Relaxed structures: ZnTe/Cd0.75Mg0.25Se on ZnTe(001)

Each layer is strained to the substrate's lattice, and an alloy is one quasirandom cell.

A superlattice of the two layers (Cd19Mg5Se24Te24Zn24), relaxed in r2SCAN:
96
Lattice="8.6083 0 0 0 8.6083 0 0 0 36.4024" pbc="T T T"
Zn 0.001 -0.001 0.766
Zn 0.002 4.309 0.776
Zn 4.301 4.308 0.778
Zn 4.301 8.606 0.774
Te 2.149 -0.001 2.281
Te 2.151 4.306 2.286
Te 6.456 4.306 2.282
Te 6.457 8.607 2.277
Zn 2.151 2.152 3.795
Zn 6.456 2.152 3.792
Zn 2.151 6.457 3.796
Zn 6.456 6.457 3.794
Te 4.304 2.152 5.317
Te 8.607 2.152 5.318
Te 4.304 6.457 5.318
Te 8.607 6.457 5.319
Zn 4.304 0.001 6.841
Zn 8.607 0.001 6.841
Zn 4.303 4.304 6.84
Zn 8.607 4.304 6.841
Te 2.151 0 8.36
Te 6.455 0 8.361
Te 2.151 4.304 8.361
Te 6.455 4.304 8.362
Zn 2.151 2.152 9.883
Zn 6.456 2.152 9.883
Zn 2.151 6.457 9.883
Zn 6.456 6.457 9.883
Te 0 2.15 11.402
Te 4.304 2.152 11.401
Te 0 6.459 11.402
Te 4.304 6.457 11.401
Zn 4.304 0 12.922
Zn 8.607 0.001 12.928
Zn -0.001 4.304 12.917
Zn 4.304 4.304 12.92
Te 2.155 0 14.448
Te 6.452 0.001 14.449
Te 2.15 4.304 14.437
Te 6.458 4.304 14.438
Zn 2.158 2.155 15.968
Zn 6.451 2.155 15.97
Zn 2.157 6.454 15.968
Zn 6.451 6.454 15.969
Te 0.001 2.151 17.468
Te 4.303 2.207 17.487
Te 4.303 6.404 17.483
Te 0.001 6.456 17.466
Cd 4.305 -0.001 19.194
Cd 0.002 4.305 19.249
Cd 0.005 8.606 19.248
Mg 4.301 4.308 19.275
Se 2.204 4.31 20.74
Se 6.404 4.306 20.729
Se 2.171 8.601 20.772
Se 6.442 8.605 20.763
Cd 2.188 2.158 22.293
Cd 6.426 2.159 22.287
Cd 2.184 6.449 22.314
Cd 6.428 6.448 22.294
Se 0 2.153 23.773
Se 8.601 6.454 23.796
Se 4.31 2.152 23.879
Se 4.315 6.454 23.896
Mg 4.32 0.005 25.29
Cd 8.594 0.008 25.324
Mg 4.32 4.298 25.289
Cd 8.594 4.295 25.322
Se 2.214 4.301 26.744
Se 2.217 0.002 26.755
Se 6.392 0.055 26.806
Se 6.395 4.242 26.796
Cd 2.187 2.157 28.297
Mg 6.437 2.153 28.289
Cd 6.43 6.449 28.269
Cd 2.183 6.451 28.284
Se 8.562 2.155 29.724
Se 4.368 2.208 29.81
Se 8.607 6.455 29.77
Se 4.309 6.402 29.859
Cd 4.314 0.014 31.298
Cd 8.605 0.015 31.285
Mg 4.308 4.291 31.311
Cd 8.601 4.291 31.298
Se 2.149 0.009 32.818
Se 6.465 0.004 32.837
Se 2.198 4.296 32.77
Se 6.407 4.301 32.786
Cd 2.154 2.168 34.346
Cd 2.154 6.442 34.328
Cd 6.454 6.441 34.345
Cd 6.454 2.168 34.353
Se 0.002 2.161 35.895
Se 4.301 2.155 35.903
Se 0.005 6.451 35.885
Se 4.298 6.454 35.892
